Relaxed structures: Pca21 HfO2(110) on F-43m ZnSe(110)

2 cells of HfO2(110) on 3 of ZnSe(110), with [1-10] along [1-1-2]; the film is strained by −2.9% and −4.5% in the plane and +3.1% along its normal. The learned potential PET-MAD placed the film on the substrate, for up to three pairs of terminations. DFT then relaxed up to 6 Å on each side of the interface, with the rest of the substrate held and the rest of the film rigid, and the same atoms of each slab alone.

The interface (40 Hf, 80 O, 30 Se and 30 Zn atoms), relaxed in r2SCAN+rVV10:
180
Lattice="3.9914 5.6447 0 -7.9828 5.6447 0 0 0 51.2" pbc="T T F"
Se -3.995 4.356 6.505
Se -0.003 4.356 6.505
Se -3.995 10.001 6.505
Zn -2 3.236 7.138
Zn 1.991 3.236 7.138
Zn -2 8.88 7.138
Zn -3.991 5.633 8.574
Zn 0.001 5.633 8.574
Zn -3.991 11.277 8.574
Se -5.988 7.052 8.675
Se -1.996 7.052 8.675
Se 1.995 7.052 8.675
Se -3.991 4.252 10.63
Se 0 4.252 10.63
Se -3.991 9.897 10.63
Zn -1.994 2.833 10.674
Zn 1.997 2.833 10.674
Zn -1.994 8.478 10.674
Zn 0 0 12.644
Se -1.996 1.411 12.644
Zn -3.991 5.645 12.644
Zn 0 5.645 12.644
Se -5.987 7.056 12.644
Se -1.996 7.056 12.644
Zn -1.996 2.822 14.639
Zn 1.996 2.822 14.639
Se -3.991 4.234 14.639
Se 0 4.234 14.639
Zn -1.996 8.467 14.639
Se -3.991 9.878 14.639
Zn 0 0 16.635
Se -1.996 1.411 16.635
Zn -3.991 5.645 16.635
Zn 0 5.645 16.635
Se -5.987 7.056 16.635
Se -1.996 7.056 16.635
Zn -1.996 2.822 18.631
Zn 1.996 2.822 18.631
Se -3.991 4.234 18.631
Se 0 4.234 18.631
Zn -1.996 8.467 18.631
Se -3.991 9.878 18.631
Zn -0.051 0.038 20.574
Se -2.011 1.439 20.619
Zn -3.975 5.658 20.638
Se -6.009 7.019 20.604
Se -1.957 7.031 20.596
Zn 0.04 5.559 20.722
Zn -2.058 8.658 22.378
Zn -1.791 2.906 22.539
Se -4.167 9.816 22.474
Zn 1.818 2.751 22.614
Se -3.898 4.174 22.619
Se 0.052 4.393 22.849
Se -6.034 6.707 24.455
Se -2.266 7.459 24.474
Se -1.754 1.554 24.624
Zn -3.796 5.607 24.557
Zn -4.032 10.947 24.578
Zn -0.068 7.017 25.035
O -3.563 9.98 26.194
O -3.697 5.62 26.587
O -0.277 6.951 26.946
Hf -3.373 8.117 26.942
O 0.595 3.176 27.006
O -1.472 4.539 27.049
Hf -5.702 5.416 26.97
Hf -1.321 2.519 27.214
O -5.211 7.469 27.259
Hf 0.408 5.165 27.527
O 2.247 6.118 27.505
O -1.662 9.12 27.545
O -7.08 6.16 28.201
O -2.938 3.086 28.339
Hf -2.716 5.153 28.606
Hf 1.591 2.417 28.75
O -2.73 7.217 28.81
Hf -0.686 7.918 28.86
O -4.705 5.329 29.046
O -4.394 9.02 28.961
Hf 3.322 5.359 29.073
O -0.565 2.364 29.164
O -0.651 5.842 29.192
O 1.348 4.431 29.253
O -2.452 4.442 30.602
O -6.185 7.277 30.614
O -1.528 8.876 30.57
O 2.491 6.153 30.719
O 0.522 7.621 30.74
Hf -3.489 8.353 30.761
O -3.397 10.529 30.775
Hf -5.405 5.377 30.948
Hf 0.532 5.504 30.929
Hf -1.528 2.626 30.971
O -3.804 6.54 31.511
O 0.097 3.688 31.584
O -5.07 9.121 31.901
O -1.066 6.259 31.986
Hf 3.456 5.342 32.53
Hf -0.535 8.164 32.53
Hf 1.381 2.445 32.676
Hf -2.611 5.268 32.676
O -0.629 1.736 32.811
O -4.621 4.559 32.811
O -2.536 3.205 32.882
O 1.397 5.613 32.86
O -6.527 6.027 32.882
O -2.595 8.435 32.86
O 0.61 3.417 34.37
O -1.36 4.931 34.44
O -3.382 6.24 34.37
O -0.357 7.375 34.392
O -5.351 7.754 34.44
O -4.349 10.197 34.392
Hf -1.36 2.804 34.575
Hf -5.351 5.626 34.575
Hf 0.593 5.528 34.719
Hf -3.399 8.35 34.719
O 2.191 6.659 35.314
O -1.801 9.481 35.314
O -2.984 3.568 35.668
O -6.976 6.391 35.668
Hf 1.542 2.634 36.26
Hf -2.45 5.457 36.26
Hf 3.457 5.382 36.406
Hf -0.534 8.204 36.406
O 1.447 4.673 36.541
O -2.544 7.496 36.541
O -0.518 2.905 36.59
O -4.509 5.727 36.59
O -0.459 6.142 36.612
O -4.45 8.964 36.612
O -2.272 4.667 38.122
O 2.687 6.354 38.1
O -6.263 7.49 38.122
O -1.305 9.177 38.1
O 0.717 7.868 38.169
O -3.274 10.691 38.169
Hf 0.717 5.74 38.305
Hf -3.275 8.563 38.305
Hf -1.322 2.82 38.45
Hf -5.313 5.642 38.45
O 0.276 3.951 39.044
O -3.715 6.773 39.044
O -0.787 6.436 39.507
O -4.779 9.259 39.507
Hf 3.629 5.549 40.052
Hf -0.362 8.371 40.052
O -0.498 1.946 40.181
Hf 1.523 2.785 40.182
O -4.49 4.768 40.181
Hf -2.469 5.607 40.182
O -2.362 3.548 40.283
O -6.353 6.37 40.283
O 1.638 5.464 40.455
O -2.353 8.286 40.455
Hf -1.39 2.902 41.931
O -1.188 5.133 41.929
Hf -5.382 5.724 41.931
O 0.423 7.662 41.898
O -5.179 7.955 41.929
O -3.569 10.484 41.898
O 0.625 3.376 42.129
O -3.366 6.198 42.129
Hf 0.809 5.63 42.445
Hf -3.182 8.452 42.445
O -1.277 0.984 42.539
O -5.269 3.806 42.539
O -2.124 3.386 43.676
O -6.115 6.209 43.676
Hf 1.772 2.748 43.787
Hf -2.22 5.57 43.787
Hf 3.815 5.677 43.866
Hf -0.176 8.499 43.866
O 1.787 4.796 44.001
O -2.205 7.618 44.001
O -0.201 6.344 44.112
O -4.192 9.167 44.112
O 0.182 1.904 44.688
O -3.809 4.726 44.688

The strained slab of Pca21 HfO2(110) alone (40 Hf and 80 O atoms), relaxed in r2SCAN+rVV10:
120
Lattice="3.9914 5.6447 0 -7.9828 5.6447 0 0 0 32" pbc="T T F"
O 0.821 7.069 6.813
O -3.168 9.889 6.809
O 0.509 3.1 7.372
O -3.482 5.922 7.372
O -1.355 4.573 7.503
O -5.346 7.396 7.501
Hf -1.516 2.384 7.623
Hf -5.507 5.206 7.622
Hf 0.564 5.286 7.702
Hf -3.427 8.108 7.7
O 2.649 5.924 7.823
O -1.343 8.747 7.824
Hf 1.516 2.404 9.043
O -2.77 3.087 8.971
Hf -2.477 5.226 9.045
O -6.762 5.91 8.968
O -0.413 6.154 9.361
O -4.403 8.978 9.359
O -0.519 2.082 9.601
O 1.316 4.447 9.559
O -4.511 4.905 9.601
Hf 3.354 5.387 9.562
O -2.676 7.269 9.559
Hf -0.638 8.209 9.563
O -2.017 4.51 11.036
O -6.005 7.332 11.034
O 2.405 6.088 11.205
O -1.587 8.91 11.205
Hf 0.428 5.495 11.316
O 0.551 7.693 11.312
Hf -3.564 8.317 11.316
O -3.441 10.516 11.311
Hf -1.466 2.592 11.432
Hf -5.457 5.414 11.432
O 0.227 3.629 11.975
O -3.765 6.452 11.975
O -1.054 6.277 12.495
O -5.046 9.1 12.495
Hf 3.449 5.351 13.039
Hf -0.542 8.174 13.039
Hf 1.373 2.454 13.185
Hf -2.619 5.277 13.185
O -0.637 1.746 13.32
O -4.628 4.568 13.32
O -2.543 3.214 13.391
O 1.389 5.622 13.369
O -6.535 6.037 13.391
O -2.602 8.444 13.369
O 0.602 3.427 14.879
O -1.367 4.941 14.948
O -3.389 6.249 14.879
O -0.365 7.384 14.9
O -5.359 7.763 14.948
O -4.356 10.207 14.9
Hf -1.367 2.813 15.084
Hf -5.359 5.635 15.084
Hf 0.585 5.537 15.228
Hf -3.406 8.36 15.228
O 2.183 6.668 15.822
O -1.808 9.49 15.822
O -2.992 3.578 16.177
O -6.983 6.4 16.177
Hf 1.534 2.643 16.768
Hf -2.457 5.466 16.768
Hf 3.45 5.391 16.915
Hf -0.542 8.214 16.915
O 1.44 4.683 17.05
O -2.551 7.505 17.05
O -0.525 2.914 17.099
O -4.517 5.737 17.099
O -0.466 6.151 17.121
O -4.458 8.974 17.121
O -2.279 4.677 18.63
O 2.679 6.363 18.608
O -6.271 7.499 18.63
O -1.312 9.186 18.608
O 0.71 7.878 18.678
O -3.282 10.7 18.678
Hf 0.709 5.75 18.814
Hf -3.282 8.572 18.814
Hf -1.329 2.829 18.958
Hf -5.321 5.652 18.958
O 0.269 3.96 19.552
O -3.723 6.783 19.552
O -0.795 6.446 20.016
O -4.786 9.268 20.016
Hf 3.622 5.558 20.561
Hf -0.37 8.38 20.561
O -0.506 1.955 20.69
Hf 1.515 2.794 20.691
O -4.497 4.778 20.69
Hf -2.476 5.616 20.691
O -2.369 3.557 20.792
O -6.361 6.379 20.792
O 1.631 5.473 20.964
O -2.361 8.295 20.964
Hf -1.398 2.911 22.44
O -1.195 5.142 22.438
Hf -5.389 5.733 22.44
O 0.415 7.671 22.407
O -5.186 7.965 22.438
O -3.576 10.493 22.407
O 0.618 3.385 22.637
O -3.374 6.207 22.637
O -1.285 0.993 23.048
O -5.276 3.815 23.048
Hf 0.802 5.639 22.954
Hf -3.19 8.461 22.954
O -2.132 3.396 24.184
O -6.123 6.218 24.184
Hf 1.764 2.757 24.296
Hf -2.227 5.58 24.296
Hf 3.808 5.686 24.375
Hf -0.184 8.508 24.375
O 1.779 4.805 24.509
O -2.212 7.627 24.509
O -0.208 6.353 24.621
O -4.199 9.176 24.621
O 0.175 1.913 25.197
O -3.817 4.736 25.197

The interface (40 Hf, 80 O, 30 Se and 30 Zn atoms), relaxed in r2SCAN+rVV10:
180
Lattice="3.9914 5.6447 0 -7.9828 5.6447 0 0 0 51.84" pbc="T T F"
Se -3.995 4.356 6.554
Se -0.003 4.356 6.554
Se -3.995 10.001 6.554
Zn -2 3.236 7.186
Zn 1.991 3.236 7.186
Zn -2 8.88 7.186
Zn -3.991 5.633 8.623
Zn 0.001 5.633 8.623
Zn -3.991 11.277 8.623
Se -5.988 7.052 8.724
Se -1.996 7.052 8.724
Se 1.995 7.052 8.724
Zn -1.994 2.833 10.722
Zn 1.997 2.833 10.722
Se -3.991 4.252 10.678
Se 0 4.252 10.678
Zn -1.994 8.478 10.722
Se -3.991 9.897 10.678
Zn 0 0 12.692
Se -1.996 1.411 12.692
Zn -3.991 5.645 12.692
Zn 0 5.645 12.692
Se -5.987 7.056 12.692
Se -1.996 7.056 12.692
Zn -1.996 2.822 14.688
Zn 1.996 2.822 14.688
Se -3.991 4.234 14.688
Se 0 4.234 14.688
Zn -1.996 8.467 14.688
Se -3.991 9.878 14.688
Zn 0 0 16.683
Se -1.996 1.411 16.683
Zn -3.991 5.645 16.683
Zn 0 5.645 16.683
Se -5.987 7.056 16.683
Se -1.996 7.056 16.683
Zn -1.996 2.822 18.679
Zn 1.996 2.822 18.679
Se -3.991 4.234 18.679
Se 0 4.234 18.679
Zn -1.996 8.467 18.679
Se -3.991 9.878 18.679
Zn -0.005 5.664 20.636
Se 2.01 7.04 20.645
Zn -7.957 5.633 20.696
Zn -3.988 5.653 20.653
Se -5.974 7.073 20.679
Se -1.998 7.078 20.705
Zn 2.042 2.899 22.638
Se -3.986 4.198 22.628
Se -0.008 4.202 22.596
Zn -1.993 2.753 22.674
Se -3.945 9.918 22.735
Zn -1.997 8.451 22.765
Zn 0.064 5.994 24.145
Zn -3.993 5.931 24.259
Zn -0.033 0.198 24.62
Se -2.004 1.556 24.721
Se -5.95 7.201 24.659
Se -1.976 7.065 24.806
O -3.873 11.115 26.539
O -3.915 2.97 26.758
O -0.481 4.973 27.495
Hf -6.452 6.881 27.479
Hf -2.474 4.063 27.569
Hf -0.696 6.984 27.63
O 1.439 3.414 27.661
O -4.529 7.695 27.693
Hf -4.652 9.701 27.715
O -1.392 2.411 27.833
O -5.473 5.22 27.844
O -2.57 6.2 27.799
O 0.578 6.552 29.198
O 0.665 1.164 29.258
O -3.318 3.982 29.334
Hf 0.61 4.436 29.267
O 2.613 5.171 29.27
O -1.369 7.988 29.309
O -3.406 9.354 29.262
Hf -3.362 7.234 29.397
Hf -1.419 1.584 29.609
Hf -5.417 4.39 29.629
O -0.832 3.463 30.226
O -4.815 6.227 30.292
O 1.941 3.142 30.448
O -2.044 5.973 30.527
Hf -0.466 7.104 31.155
Hf -4.496 9.944 31.154
Hf -2.508 4.214 31.313
Hf -6.49 7.04 31.293
O -2.505 2.091 31.431
O -6.525 4.906 31.438
O -0.486 0.776 31.479
O -4.487 3.578 31.507
O 0.53 5.286 31.455
O -3.513 8.114 31.477
O -1.338 3.81 32.981
O 2.716 4.217 33.002
O -5.329 6.632 32.981
O -1.275 7.04 33.002
O 0.746 2.458 33.05
O -3.245 5.28 33.05
Hf -1.26 1.748 33.186
Hf -5.251 4.57 33.186
Hf 0.658 4.497 33.33
Hf -3.334 7.32 33.33
O 1.191 6.381 33.925
O -2.8 9.203 33.925
O 0.003 0.472 34.279
O -3.989 3.294 34.279
Hf -2.387 4.427 34.87
Hf -6.378 7.25 34.87
Hf -0.434 7.149 35.017
Hf -4.426 9.972 35.017
O -1.445 2.576 35.201
O 1.587 3.71 35.223
O -0.433 5.018 35.152
O -5.436 5.398 35.201
O -2.404 6.533 35.223
O -4.424 7.841 35.152
O 0.801 1.51 36.732
O -3.19 4.332 36.732
O 0.739 6.747 36.711
O -3.252 9.569 36.711
O 2.823 5.395 36.78
O -1.168 8.217 36.78
Hf 0.817 4.685 36.916
Hf -3.175 7.507 36.916
Hf -1.257 1.79 37.06
Hf -5.248 4.612 37.06
O -0.723 3.673 37.654
O -4.715 6.495 37.654
O 2.079 3.409 38.009
O -1.912 6.231 38.009
Hf -0.31 7.364 38.6
Hf -4.301 10.187 38.6
Hf -2.349 4.441 38.747
Hf -6.34 7.264 38.747
O -2.347 2.311 38.882
O -6.339 5.133 38.882
O 0.632 5.513 38.931
O -3.36 8.335 38.931
O -0.327 1.003 38.953
O -4.319 3.825 38.953
O -1.171 4.035 40.445
O -5.162 6.857 40.445
O 0.897 2.686 40.505
O 2.874 4.439 40.465
O -3.094 5.508 40.505
O -1.118 7.261 40.465
Hf -1.103 1.957 40.626
Hf -5.095 4.779 40.626
Hf 0.846 4.749 40.78
Hf -3.145 7.571 40.78
O 1.375 6.612 41.455
O -2.616 9.434 41.455
O 0.174 0.646 41.702
O -3.818 3.468 41.702
Hf -2.246 4.646 42.303
Hf -6.237 7.468 42.303
O -1.178 2.808 42.641
O -0.288 5.284 42.647
O -5.169 5.63 42.641
O -4.28 8.106 42.647
O 1.739 3.922 42.703
O -2.252 6.745 42.703
Hf -0.243 7.418 42.657
Hf -4.235 10.241 42.657
O 0.971 1.569 44.095
O -3.021 4.392 44.095
Hf 0.928 4.945 44.264
O 0.965 6.975 44.294
Hf -3.064 7.767 44.264
O -3.026 9.797 44.294
Hf -0.932 2.014 44.403
Hf -4.923 4.836 44.403
O 2.88 5.494 44.376
O -1.111 8.316 44.376
O -0.242 3.707 45.282
O -4.233 6.529 45.282

The strained slab of Pca21 HfO2(110) alone (40 Hf and 80 O atoms), relaxed in r2SCAN+rVV10:
120
Lattice="3.9914 5.6447 0 -7.9828 5.6447 0 0 0 32" pbc="T T F"
O -3.85 2.815 6.699
O -7.843 5.637 6.7
Hf -2.503 4.045 7.569
O -0.514 4.927 7.609
Hf -6.495 6.867 7.569
O -4.506 7.749 7.608
O 1.442 3.412 7.687
O -2.549 6.235 7.686
Hf -0.645 6.947 7.711
Hf -4.637 9.769 7.711
O -1.413 2.415 7.89
O -5.406 5.238 7.89
O 0.674 1.157 9.337
O -3.317 3.98 9.337
Hf 0.617 4.405 9.322
O 2.616 5.164 9.321
O 0.589 6.532 9.267
Hf -3.374 7.227 9.321
O -1.375 7.986 9.32
O -3.403 9.354 9.267
Hf -1.423 1.573 9.663
Hf -5.415 4.396 9.663
O -0.816 3.431 10.298
O -4.807 6.254 10.298
O 1.947 3.138 10.498
O -2.045 5.96 10.497
Hf -0.487 7.101 11.187
Hf -4.478 9.922 11.187
Hf -2.495 4.216 11.34
Hf -6.486 7.038 11.34
O -0.486 0.762 11.526
O -2.519 2.087 11.467
O -4.478 3.585 11.526
O -6.511 4.909 11.467
O 0.503 5.286 11.501
O -3.488 8.108 11.501
O -1.336 3.805 13.014
O 2.718 4.213 13.036
O -5.327 6.628 13.014
O -1.273 7.035 13.036
O 0.748 2.453 13.084
O -3.243 5.276 13.084
Hf -1.258 1.744 13.22
Hf -5.249 4.566 13.22
Hf 0.66 4.493 13.364
Hf -3.332 7.315 13.364
O 1.193 6.376 13.958
O -2.798 9.199 13.958
O 0.004 0.467 14.313
O -3.987 3.29 14.313
Hf -2.385 4.423 14.904
Hf -6.376 7.245 14.904
Hf -0.433 7.145 15.05
Hf -4.424 9.967 15.05
O -1.443 2.571 15.235
O -0.431 5.014 15.185
O -5.435 5.394 15.235
O -4.422 7.836 15.185
O 1.589 3.706 15.256
O -2.402 6.528 15.256
O 0.741 6.742 16.744
O -3.251 9.565 16.744
O 0.803 1.505 16.766
O -3.188 4.327 16.766
O 2.825 5.39 16.814
O -1.167 8.213 16.814
Hf 0.819 4.681 16.95
Hf -3.173 7.503 16.95
Hf -1.255 1.785 17.094
Hf -5.247 4.608 17.094
O -0.721 3.669 17.688
O -4.713 6.491 17.688
O 2.081 3.404 18.043
O -1.91 6.226 18.043
Hf -0.308 7.36 18.634
Hf -4.3 10.182 18.634
Hf -2.347 4.437 18.78
Hf -6.339 7.259 18.78
O -2.345 2.306 18.915
O -6.337 5.128 18.915
O -0.325 0.998 18.986
O -4.317 3.821 18.986
O 0.634 5.508 18.964
O -3.358 8.331 18.964
O 0.899 2.682 20.538
O -1.169 4.03 20.479
O 2.876 4.434 20.498
O -3.092 5.504 20.538
O -5.16 6.853 20.479
O -1.116 7.257 20.498
Hf -1.101 1.953 20.659
Hf -5.093 4.775 20.659
Hf 0.848 4.745 20.813
Hf -3.143 7.567 20.813
O 1.377 6.607 21.488
O -2.615 9.43 21.488
O 0.175 0.641 21.736
O -3.816 3.464 21.736
Hf -2.244 4.641 22.336
Hf -6.235 7.463 22.336
O -1.176 2.804 22.675
O 1.741 3.918 22.736
O -0.286 5.279 22.68
O -5.167 5.626 22.675
O -2.251 6.74 22.736
Hf -0.241 7.414 22.69
O -4.278 8.102 22.68
Hf -4.233 10.236 22.69
O 0.972 1.565 24.129
O -3.019 4.387 24.129
Hf 0.93 4.94 24.297
O 0.967 6.97 24.328
Hf -3.062 7.763 24.297
O -3.024 9.793 24.328
Hf -0.93 2.009 24.436
Hf -4.921 4.832 24.436
O 2.882 5.49 24.409
O -1.109 8.312 24.409
O -0.24 3.702 25.315
O -4.231 6.525 25.315
